Relaxed structures from a DFT study of the midpoint of the slip by 1/3[1-100] on (0001) in a random hcp Ru0.667Mo0.333 alloy

They can include metastable forms and reference structures, such as a clean host or a free molecule. Learned potentials proposed many of the starting structures, and made any amorphous part.

The alloy (Mo24Ru48), relaxed in r2SCAN with the slip held at 50% of its length:
72
Lattice="8.2194 -4.7455 0 0 9.4909 0 0.6849 0.3955 13.1945" pbc="T T T"
Mo 5.426 3.115 1.025
Mo 6.831 5.569 1.016
Mo 8.268 -1.603 1.128
Mo 5.473 -1.547 1.135
Ru 1.344 0.743 1.136
Ru 4.127 0.773 1.084
Ru 6.843 0.783 1.112
Ru 2.772 3.195 1.12
Ru 8.196 3.189 1.122
Ru 4.082 5.539 1.058
Ru 2.72 7.905 1.075
Ru 1.371 5.557 1.166
Mo 2.705 1.604 3.183
Ru 8.205 -3.141 3.321
Mo 4.054 -0.831 3.298
Ru 6.859 -0.783 3.286
Ru 5.496 1.568 3.306
Ru 8.191 1.57 3.254
Ru 1.374 3.972 3.335
Ru 2.744 6.327 3.253
Ru 5.481 6.303 3.27
Ru 1.362 8.69 3.307
Mo 4.121 4.015 3.369
Mo 6.911 3.961 3.39
Mo 1.333 0.766 5.406
Mo 4.181 0.832 5.44
Mo 1.387 5.589 5.425
Mo 5.537 -1.61 5.457
Ru 8.262 -1.581 5.481
Ru 6.854 0.791 5.491
Ru 2.763 3.171 5.462
Ru 5.481 3.205 5.481
Ru 8.213 3.175 5.484
Ru 6.866 5.538 5.512
Ru 4.074 5.554 5.51
Ru 2.745 7.941 5.472
Ru 8.225 -3.207 7.631
Ru 6.825 -0.775 7.606
Ru 8.228 1.542 7.633
Ru 5.484 1.593 7.636
Ru 4.083 3.96 7.617
Ru 5.468 6.33 7.649
Mo 2.746 1.554 7.738
Mo 1.376 3.972 7.72
Ru 6.856 3.961 7.669
Ru 2.773 6.3 7.665
Mo 4.117 -0.813 7.802
Mo 1.321 8.597 7.763
Ru 8.25 -1.673 9.685
Mo 6.824 0.761 9.726
Ru 5.445 3.219 9.703
Ru 5.568 -1.602 9.83
Ru 1.36 0.781 9.769
Ru 6.892 5.517 9.835
Mo 4.143 5.554 9.796
Ru 4.187 0.856 9.875
Ru 8.142 3.123 9.898
Ru 2.743 7.972 9.87
Mo 2.669 3.128 10.018
Mo 1.389 5.644 9.956
Mo 4.708 -0.46 12.028
Mo 7.623 -0.446 12.009
Mo 6.254 2.025 12.005
Ru 6.132 -2.809 12.147
Ru 2.007 -0.407 12.137
Ru 0.739 2.008 12.058
Ru 4.777 4.336 12.113
Ru 2 4.411 12.247
Ru 7.514 4.356 12.183
Ru 0.657 6.724 12.241
Ru 3.421 6.695 12.16
Mo 3.391 1.992 12.293

The alloy (Mo24Ru48), relaxed in r2SCAN with the slip held at 50% of its length:
72
Lattice="8.2218 -4.7468 0 0 9.4937 0 -0.6851 -0.3956 13.1753" pbc="T T T"
Ru 4.804 -1.959 1.195
Mo 6.054 0.39 1.239
Ru 3.427 0.457 1.162
Ru 2.097 2.784 1.196
Mo 0.75 5.131 1.181
Ru 4.782 2.829 1.304
Mo 7.5 2.838 1.281
Ru 3.383 5.125 1.309
Ru 6.176 5.171 1.283
Ru 1.985 7.43 1.335
Mo 7.534 -2.082 1.357
Ru 0.663 0.316 1.373
Mo 3.437 -1.162 3.271
Ru 6.186 -1.181 3.439
Mo 1.998 1.238 3.383
Mo 4.859 1.219 3.404
Ru 7.556 1.188 3.423
Ru 3.426 3.544 3.413
Ru 6.193 3.538 3.443
Ru 0.71 3.6 3.396
Ru 4.795 5.94 3.381
Ru 7.527 -3.592 3.463
Mo 2.097 5.92 3.544
Ru 0.688 8.276 3.495
Mo 4.792 -1.954 5.544
Mo 6.149 5.134 5.534
Mo 7.643 -1.992 5.6
Ru 0.711 0.334 5.625
Ru 6.196 0.43 5.619
Ru 2.09 2.788 5.609
Ru 4.778 2.784 5.631
Ru 7.568 2.764 5.613
Ru 0.674 5.127 5.639
Ru 3.425 5.127 5.616
Ru 2.067 7.5 5.647
Mo 3.438 0.392 5.721
Mo 6.156 -1.154 7.705
Mo 6.203 3.486 7.743
Ru 7.516 -3.582 7.788
Ru 3.414 -1.206 7.827
Mo 2.003 1.219 7.814
Ru 4.788 1.184 7.764
Ru 7.544 1.178 7.789
Ru 0.714 3.598 7.826
Ru 3.433 3.56 7.796
Ru 2.034 5.942 7.785
Ru 0.709 8.309 7.807
Mo 4.763 5.9 7.929
Mo 7.534 -1.978 9.888
Ru 4.808 -1.961 9.981
Ru 0.664 0.401 9.985
Ru 3.411 0.382 9.951
Ru 2.074 2.777 9.975
Mo 4.746 2.81 10.046
Mo 7.574 2.84 10.01
Ru 3.379 5.132 9.961
Ru 0.677 5.179 9.996
Ru 6.157 5.187 10.006
Ru 2.056 7.502 9.981
Mo 6.141 0.415 10.054
Ru 2.02 1.213 12.037
Ru 3.42 -1.16 12.056
Ru 7.489 1.177 12.147
Ru 0.618 3.539 12.054
Ru 6.134 3.506 12.089
Ru 2.048 5.941 12.121
Mo 4.739 5.88 12.117
Mo -0.598 1.097 12.225
Ru 4.717 1.221 12.152
Ru 3.412 3.569 12.178
Mo 0.865 -1.185 12.28
Mo 6.241 -1.17 12.268

The alloy (Mo24Ru48), relaxed in r2SCAN with the slip held at 50% of its length:
72
Lattice="8.2218 -4.7468 0 0 9.4937 0 0 -0.7911 13.1884" pbc="T T T"
Ru 1.357 0.783 1.011
Ru 6.821 -3.963 1.064
Ru 2.742 -1.628 1.058
Ru 5.521 -1.543 1.081
Ru 4.075 0.749 1.112
Ru 5.439 3.143 1.097
Ru 2.745 3.165 1.114
Mo 1.378 5.535 1.096
Ru 4.07 5.505 1.132
Mo 6.775 0.816 1.17
Mo 8.191 3.322 1.261
Mo 0.04 3.051 1.361
Mo 4.083 -1.606 3.254
Ru 0.003 0.779 3.375
Mo 2.622 0.882 3.39
Ru 4.154 3.159 3.43
Ru 5.515 5.604 3.382
Ru 6.865 -1.541 3.515
Mo 5.468 0.741 3.48
Ru 6.879 3.087 3.469
Ru 1.426 3.231 3.486
Mo 2.799 5.476 3.527
Ru 0.022 5.567 3.48
Ru 1.415 7.895 3.474
Mo 5.481 -2.356 5.516
Mo 6.836 4.716 5.459
Ru 1.388 -0.058 5.568
Ru 6.881 0.026 5.619
Mo 0.076 2.326 5.572
Ru 2.781 2.373 5.599
Ru 5.461 2.395 5.649
Ru 4.123 4.74 5.603
Ru 1.351 4.758 5.636
Ru 0.037 7.117 5.599
Ru 2.769 7.112 5.616
Mo 4.126 0.031 5.683
Mo 6.881 3.091 7.727
Ru 8.196 -3.998 7.782
Ru 4.095 -1.593 7.815
Mo 6.843 -1.545 7.751
Mo 2.681 0.816 7.818
Ru 5.456 0.791 7.784
Ru 1.407 3.197 7.781
Ru 4.112 3.171 7.783
Ru 0.011 5.517 7.807
Ru 2.723 5.553 7.752
Ru 1.418 7.915 7.78
Mo 5.454 5.518 7.923
Mo 0.028 2.366 9.802
Mo 0.021 7.178 9.919
Ru 5.476 -2.337 9.995
Ru 1.377 -0.007 9.987
Ru 4.081 -0.011 9.972
Mo 6.836 0.035 9.995
Ru 2.744 2.387 10.007
Mo 5.415 2.436 10.016
Ru 4.064 4.739 9.962
Ru 1.367 4.753 9.998
Ru 6.842 4.772 9.989
Ru 2.75 7.121 9.979
Ru 2.747 0.823 12.123
Ru 2.739 5.532 12.125
Mo 5.431 5.524 12.147
Mo 1.406 7.843 12.145
Mo 8.2 -3.985 12.165
Mo 6.926 -1.58 12.172
Ru 4.122 -1.537 12.162
Ru 5.459 0.808 12.182
Ru 6.828 3.087 12.167
Ru 1.345 3.162 12.165
Ru 4.098 3.167 12.196
Ru 0.027 5.531 12.19

The alloy (Mo24Ru48), relaxed in r2SCAN with the slip held at 50% of its length:
72
Lattice="8.2218 -4.7468 0 0 9.4937 0 0.6851 -0.3956 13.1803" pbc="T T T"
Ru 6.842 -3.921 1.131
Mo 6.749 0.743 1.128
Ru 1.393 0.784 1.149
Ru 4.081 0.778 1.13
Ru 2.747 3.158 1.15
Ru 5.449 3.159 1.115
Mo 1.382 5.532 1.13
Ru 4.094 5.547 1.128
Ru 2.74 7.882 1.135
Ru 5.46 -1.587 1.166
Mo 8.18 3.227 1.197
Mo 8.258 -1.62 1.28
Ru 6.824 3.938 3.237
Ru 4.127 3.962 3.241
Ru 5.469 6.306 3.241
Ru 8.258 -3.213 3.301
Mo 4.098 -0.795 3.263
Ru 8.225 1.606 3.259
Mo 5.553 1.676 3.338
Ru 1.402 3.976 3.296
Ru 1.371 8.653 3.287
Ru 6.883 -0.782 3.36
Mo 2.699 1.627 3.361
Mo 2.786 6.321 3.446
Mo 6.173 -2.052 5.449
Mo 7.58 5.059 5.472
Ru 2.078 0.346 5.595
Mo 4.862 0.344 5.649
Ru 7.534 0.497 5.58
Mo 0.737 2.807 5.627
Ru 3.454 2.794 5.6
Ru 4.723 5.127 5.64
Ru 6.149 2.855 5.673
Ru 2.057 5.144 5.697
Ru 0.745 7.522 5.653
Ru 3.439 7.484 5.71
Mo 7.533 -1.129 7.714
Ru 0.657 1.15 7.733
Mo 7.57 3.482 7.721
Ru 2.103 -1.153 7.771
Ru 4.802 -1.197 7.782
Mo 3.386 1.211 7.806
Ru 6.137 1.189 7.75
Ru 2.077 3.578 7.783
Ru 4.804 3.572 7.762
Ru 0.673 5.885 7.756
Ru 3.403 5.938 7.808
Mo 6.132 5.907 7.866
Mo 0.707 2.772 9.844
Ru 4.765 5.129 9.941
Mo 0.709 7.581 9.939
Ru 7.529 -4.318 9.976
Ru 3.442 -1.968 9.952
Ru 6.142 -1.957 9.986
Ru 2.056 0.406 9.973
Ru 4.769 0.368 9.958
Mo 7.507 0.434 10.007
Ru 3.441 2.767 9.966
Mo 6.103 2.83 10.023
Ru 2.05 5.148 9.962
Ru 4.804 -1.153 12.148
Mo 7.61 -1.203 12.113
Ru 3.417 1.215 12.132
Ru 6.138 1.207 12.145
Ru 2.062 3.578 12.115
Ru 0.708 5.915 12.135
Ru 3.412 5.934 12.109
Mo 6.101 5.915 12.104
Mo 2.113 8.261 12.114
Mo 0.682 1.118 12.168
Ru 7.507 3.511 12.154
Ru 4.773 3.569 12.171

The alloy (Mo24Ru48), relaxed in r2SCAN with the slip held at 50% of its length:
72
Lattice="8.2218 -4.7468 0 0 9.4937 0 -0.6851 0.3956 13.1752" pbc="T T T"
Mo 1.386 5.533 1.049
Ru 5.456 -1.595 1.131
Ru 1.382 0.784 1.142
Ru 4.076 0.778 1.089
Mo 6.757 0.758 1.127
Ru 2.753 3.168 1.131
Ru 5.45 3.168 1.089
Ru 2.737 7.896 1.11
Ru 6.837 -3.942 1.16
Ru 4.093 5.526 1.158
Mo -0.027 7.985 1.176
Mo 0.032 3.116 1.251
Ru 5.477 -3.145 3.272
Mo 4.123 -0.76 3.251
Ru 6.867 -0.82 3.348
Mo 2.658 1.647 3.297
Mo 5.538 1.566 3.306
Ru 4.122 3.935 3.308
Ru 6.867 3.923 3.289
Ru 1.386 4.004 3.337
Ru 0.043 6.332 3.324
Ru 1.377 -0.787 3.368
Ru -0.001 1.552 3.357
Mo 2.795 6.333 3.437
Ru 6.927 0.843 5.444
Ru 5.448 3.072 5.389
Mo 6.833 5.492 5.41
Ru -0.009 7.935 5.443
Mo 5.477 -1.607 5.494
Ru 1.383 0.774 5.539
Mo 0.11 3.229 5.472
Ru 2.794 3.205 5.463
Ru 4.182 5.455 5.487
Ru 1.365 5.594 5.5
Ru 2.728 7.881 5.511
Mo 4.072 0.802 5.639
Mo 6.197 4.24 7.611
Ru 7.526 -2.799 7.678
Mo 6.145 -0.326 7.652
Ru 3.455 -0.447 7.813
Mo 2.054 2.021 7.805
Ru 4.756 2.006 7.83
Ru 7.555 1.999 7.812
Ru 0.732 4.364 7.82
Ru 3.404 4.401 7.829
Ru 2.015 6.734 7.819
Ru 0.691 9.053 7.816
Mo 4.746 6.68 7.884
Mo 7.543 -1.209 9.823
Ru 6.17 -3.54 9.926
Ru 0.678 1.2 9.91
Mo 6.146 1.232 9.907
Mo 4.73 3.634 9.937
Mo 7.564 3.621 9.941
Ru 2.05 -1.171 9.954
Ru 4.829 -1.161 9.962
Ru 3.394 1.166 9.98
Ru 2.063 3.548 9.975
Ru 0.668 5.934 9.955
Ru 3.386 5.939 9.957
Ru 3.44 -0.371 12.127
Ru 2.025 1.997 12.098
Ru 4.771 2.003 12.131
Ru 7.553 1.964 12.134
Ru 3.417 4.35 12.139
Ru 6.136 4.297 12.141
Ru 0.683 4.364 12.096
Ru 2.048 6.732 12.094
Mo 4.761 6.701 12.088
Mo 0.747 9.052 12.131
Mo 7.515 -2.825 12.168
Mo 6.231 -0.395 12.158

The alloy (Mo24Ru48), relaxed in r2SCAN with the slip held at 50% of its length:
72
Lattice="8.2218 -4.7468 0 0 9.4937 0 0 0.7911 13.1778" pbc="T T T"
Mo 1.37 5.538 1.037
Ru 5.48 -1.589 1.112
Ru 1.377 0.774 1.103
Ru 4.08 0.794 1.095
Mo 6.76 0.757 1.123
Ru 2.744 3.177 1.101
Ru 5.46 3.175 1.097
Ru 4.09 5.532 1.126
Ru 6.84 5.534 1.135
Ru 2.735 7.905 1.096
Mo 8.19 3.222 1.184
Mo 0.028 3.105 1.266
Mo 4.141 -0.79 3.213
Ru 5.486 6.33 3.246
Ru 0.012 1.545 3.317
Mo 2.667 1.636 3.281
Mo 5.537 1.61 3.282
Ru 8.219 1.589 3.327
Ru 6.871 3.939 3.339
Ru 1.387 3.992 3.296
Ru 4.135 3.954 3.298
Ru 1.379 8.691 3.323
Ru 6.868 -0.783 3.351
Mo 2.771 6.311 3.377
Ru 2.792 3.156 5.441
Mo 6.835 5.532 5.433
Mo 5.491 -1.575 5.454
Ru 1.401 0.738 5.52
Ru 6.859 0.821 5.536
Mo 0.102 3.142 5.476
Ru 5.476 3.184 5.504
Ru 1.338 5.541 5.493
Ru 4.122 5.547 5.484
Ru 0.02 7.919 5.471
Ru 2.742 7.884 5.503
Mo 4.131 0.784 5.623
Ru 8.198 -3.152 7.643
Ru 4.08 -0.848 7.635
Mo 6.826 -0.813 7.628
Ru 1.48 3.982 7.582
Ru 4.119 3.994 7.594
Ru 2.715 6.34 7.574
Ru 1.456 8.723 7.615
Mo 2.649 1.615 7.727
Ru 5.45 1.622 7.654
Mo 6.909 3.85 7.672
Ru 0.015 6.338 7.679
Mo 5.38 6.277 7.833
Mo 0.098 3.997 9.744
Mo 6.795 1.561 9.919
Mo 0.053 8.799 9.899
Ru 6.842 -3.172 9.962
Ru 2.786 -0.787 9.972
Ru 5.434 -0.734 9.966
Ru 1.348 1.605 10.028
Ru 4.047 1.551 10.01
Ru 2.776 3.956 9.984
Mo 5.378 4.013 9.977
Ru 1.407 6.336 9.988
Ru 4.036 6.308 10.012
Mo 5.436 -2.387 12.068
Mo 8.177 -2.412 12.144
Mo 1.403 -0.045 12.075
Ru 4.124 0.032 12.115
Mo 6.939 -0.012 12.07
Ru 2.724 2.411 12.112
Ru 5.474 2.384 12.126
Ru 4.111 4.737 12.134
Ru 6.83 4.676 12.113
Ru 1.362 4.755 12.076
Ru 0.016 7.104 12.079
Ru 2.731 7.133 12.124

The alloy (Mo24Ru48), relaxed in r2SCAN with the slip held at 50% of its length:
72
Lattice="8.2218 -4.7468 0 0 9.4937 0 0.6851 0.3956 13.1726" pbc="T T T"
Mo 6.753 0.745 1.04
Mo 1.381 5.557 1.021
Ru 5.472 -1.597 1.115
Mo 8.224 -1.639 1.147
Ru 1.367 0.788 1.082
Ru 4.092 0.791 1.103
Ru 2.755 3.173 1.09
Ru 5.464 3.156 1.125
Mo 8.213 3.231 1.14
Ru 6.844 5.544 1.118
Ru 2.737 7.891 1.091
Ru 4.076 5.536 1.168
Mo 4.133 -0.785 3.213
Ru 5.483 6.329 3.248
Ru 8.234 -3.187 3.293
Ru 6.874 -0.792 3.347
Mo 2.662 1.647 3.291
Mo 5.542 1.594 3.305
Ru 8.227 1.583 3.325
Ru 4.125 3.947 3.27
Ru 6.879 3.929 3.306
Ru 1.386 3.997 3.269
Ru 1.375 8.696 3.304
Mo 2.773 6.318 3.373
Mo 5.484 -1.573 5.413
Mo 8.321 -1.605 5.431
Ru 8.251 3.163 5.446
Mo 6.837 5.508 5.371
Ru 1.39 0.736 5.488
Ru 6.878 0.816 5.492
Ru 2.776 3.194 5.463
Ru 5.463 3.179 5.5
Ru 1.36 5.529 5.487
Ru 4.128 5.545 5.509
Ru 2.75 7.896 5.505
Mo 4.116 0.793 5.557
Ru 8.163 -3.201 7.637
Mo 6.882 -0.736 7.647
Ru 5.449 1.568 7.645
Mo 6.885 3.868 7.644
Ru 2.721 6.33 7.626
Ru 1.387 8.705 7.605
Ru 4.114 -0.807 7.713
Mo 2.691 1.618 7.718
Ru 8.241 1.596 7.664
Ru 1.394 3.984 7.65
Ru 4.113 3.959 7.651
Mo 5.461 6.296 7.862
Mo 8.201 -1.653 9.704
Ru 1.37 0.726 9.733
Ru 2.716 7.877 9.738
Ru 4.092 0.784 9.847
Mo 6.771 0.883 9.825
Ru 2.753 3.194 9.845
Mo 5.353 3.279 9.839
Ru 1.394 5.534 9.808
Ru 4.035 5.537 9.814
Ru 5.553 -1.48 9.908
Mo 8.317 3.205 9.905
Ru 6.888 5.547 9.913
Mo 2.177 -0.434 12.025
Mo 7.63 -0.371 11.978
Mo 0.729 1.879 12.066
Ru 6.115 2.029 12.117
Ru 2.018 4.325 12.129
Ru 0.64 6.685 12.128
Mo 6.097 6.691 12.118
Ru 3.436 6.761 12.122
Ru 4.787 -0.353 12.199
Ru 3.367 2.001 12.152
Ru 7.499 4.277 12.201
Ru 4.832 4.38 12.174
